Relaxed surfaces of In2GeZnN4 (I-4)

Miller indices refer to the conventional cell with roughly a = 4.7 Å, c = 9.4 Å. A slab's termination, or an adsorbate's site, needn't be the most stable one. Unless it was free, the lattice is the bulk crystal's, which may come from another functional.

A (102) slab (7 Ge, 14 In, 28 N and 7 Zn atoms), relaxed in r2SCAN+rVV10 with the first 24 atoms held:
56
Lattice="4.7425 0 0 0 13.3522 0 0 0 24.6133" pbc="T T F"
N 3.48 11.729 10.508
N 3.725 1.736 10.659
Ge 0 3.307 10.67
N 3.634 4.814 10.745
In 0 6.645 10.67
In 0 9.983 10.67
Zn 0 13.321 10.67
N 3.388 8.302 10.768
N 1.108 3.369 12.177
In 2.371 1.623 12.339
Zn 2.371 4.961 12.339
N 1.354 6.728 12.328
Ge 2.371 8.299 12.339
In 2.371 11.637 12.339
N 1.263 9.805 12.414
N 1.017 13.294 12.436
N 3.48 8.36 13.846
In 0 3.276 14.008
In 0 6.614 14.008
Zn 0 9.953 14.008
N 3.725 11.719 13.997
Ge 0 13.291 14.008
N 3.634 1.445 14.083
N 3.388 4.933 14.105
N 3.558 1.782 7.132
N 3.721 5.13 7.298
N 3.616 8.178 7.323
N 3.372 11.663 7.397
In 4.567 0.045 7.467
Zn 4.494 3.384 7.511
In 4.577 9.976 7.461
Ge 4.515 6.673 7.61
N 1.15 6.765 8.835
In 2.389 1.669 8.922
In 2.349 4.976 8.953
Zn 2.363 8.357 8.955
N 1.355 10.096 8.958
Ge 2.378 11.67 8.974
N 1.285 13.171 9.043
N 1.03 3.316 9.098
N 1.12 0.02 15.537
Zn 2.393 1.62 15.742
N 1.346 3.356 15.714
Ge 2.374 4.926 15.725
N 1.255 6.43 15.749
In 2.372 8.215 15.741
In 2.365 11.658 15.682
N 1.113 9.936 15.75
Ge 4.548 9.901 17.027
Zn 4.533 6.576 17.109
In 4.522 3.287 17.234
N 3.414 5.035 17.233
N 3.796 8.341 17.341
In 4.572 13.314 17.268
N 3.686 11.42 17.408
N 3.392 1.588 17.535

A (110) slab (8 Ge, 16 In, 32 N and 8 Zn atoms), relaxed in r2SCAN+rVV10:
64
Lattice="6.7068 0 0 0 9.3977 0 0 0 27.7537" pbc="T T F"
N 3.289 8.545 7.112
N 1.432 4.065 7.458
In 2.027 7.07 7.482
Zn 1.586 2.266 7.562
N 5.212 5.533 8.627
N 4.721 1.198 8.813
In 3.265 4.588 8.77
Ge 0.176 4.696 8.802
Ge 3.337 9.379 8.755
N 1.71 0.965 8.885
In 6.47 0.153 9.086
N 1.476 6.012 9.148
N 6.696 3.537 10.305
In 5.021 6.892 10.325
N 3.349 8.254 10.306
Zn 5.009 2.387 10.437
In 1.683 2.295 10.642
N 3.384 3.565 10.693
Zn 1.696 7.172 10.696
N 6.695 8.233 10.752
N 5.223 1.12 12.1
In 0 4.689 12.15
Ge 3.343 4.689 12.199
N 1.845 5.809 12.188
N 4.852 5.792 12.195
In 3.417 9.332 12.172
N 1.527 1.009 12.321
Ge 6.679 9.355 12.258
N 3.273 3.562 13.696
In 5.028 2.349 13.829
Zn 5.022 6.992 13.833
N 6.62 8.252 13.758
Zn 1.685 2.294 13.92
In 1.679 7.048 13.925
N 0.087 3.553 13.996
N 3.434 8.26 14.057
N 5.18 5.708 15.433
Ge 0.028 4.656 15.495
N 1.855 1.093 15.558
N 4.862 1.11 15.566
In 3.29 4.633 15.581
In 0 9.388 15.604
Ge 3.364 9.388 15.555
N 1.484 5.818 15.653
N 0.012 3.534 17.001
Zn 5.01 2.473 17.058
In 5.024 6.994 17.112
N 3.323 8.263 17.06
Zn 1.698 7.086 17.317
In 1.685 2.193 17.429
N 3.357 3.555 17.447
N 0.01 8.236 17.449
N 5.231 1.313 18.606
In 0.237 4.852 18.668
N 4.996 5.664 18.869
N 1.986 5.896 18.941
Ge 3.37 4.68 18.999
In 3.442 9.287 18.984
Ge 6.531 9.395 18.952
N 1.495 0.834 19.127
Zn 5.121 6.965 20.192
In 4.68 2.371 20.272
N 5.274 8.764 20.296
N 3.418 3.846 20.642

A (112) slab (4 Ge, 8 In, 16 N and 4 Zn atoms), relaxed in r2SCAN+rVV10 with the first 12 atoms held:
32
Lattice="5.7728 0 0 0 6.7068 0 0 0 25.0986" pbc="T T F"
In 1.877 0 10.599
In 4.763 1.677 10.599
Ge 1.877 3.353 10.599
Zn 4.763 5.03 10.599
N 1.91 3.289 12.469
N 4.832 5.204 12.629
N 4.757 1.503 12.734
N 1.708 0.064 12.752
Ge 5.701 0 13.329
Zn 2.815 1.677 13.329
In 5.701 3.353 13.329
In 2.815 5.03 13.329
N 3.11 5.189 7.177
N 5.663 0.134 7.34
N 2.977 1.481 7.274
In 1.103 5.262 7.796
Ge 3.922 0.019 7.871
Zn 1.17 1.426 7.932
In 3.627 3.32 7.873
N 3.861 6.637 9.791
N 1.001 1.867 9.898
N 0.923 4.833 9.938
N 3.659 3.417 10.054
N 5.752 6.664 15.188
N 2.663 1.862 15.33
N 5.535 3.535 15.396
Zn 0.94 5.044 15.735
N 2.892 4.853 15.75
Ge 3.841 3.134 16.109
In 3.797 0.127 16.187
In 0.694 1.767 16.196
N 4.585 1.838 17.34

A (103) slab (4 Ge, 8 In, 16 N and 4 Zn atoms), relaxed in r2SCAN+rVV10 with the first 12 atoms held:
32
Lattice="4.7425 0 0 -2.3712 8.5255 0 0 0 24.5106" pbc="T T F"
In 2.371 0.611 10.437
N 1.108 2.355 10.62
Zn 2.371 3.885 11.091
N 1.354 5.62 11.426
Ge 2.371 7.158 11.744
N 3.634 0.095 12.113
In 0 1.906 12.398
N 3.388 3.512 12.818
In 0 5.18 13.051
N -1.263 6.923 13.234
Zn 0 8.453 13.705
N 1.354 1.662 14.04
In 2.226 1.053 7.138
N 1.013 2.772 7.546
In 2.174 4.478 7.932
N 1.207 6.301 7.974
Zn 2.205 7.75 8.68
N 3.715 0.999 8.766
Ge 0.009 2.536 9.089
N -1.087 4.02 9.432
In 0.02 5.848 9.713
N -1.313 7.461 10.206
Ge 2.38 3.165 14.38
N 1.273 4.655 14.728
In 2.375 6.445 15.082
N 1.161 8.146 15.385
In 0.041 1.355 15.827
N 3.508 3.002 15.818
Zn -0.198 4.573 16.095
N -0.889 6.263 16.619
Ge -0.161 7.884 16.618
N 1.46 0.811 17.285
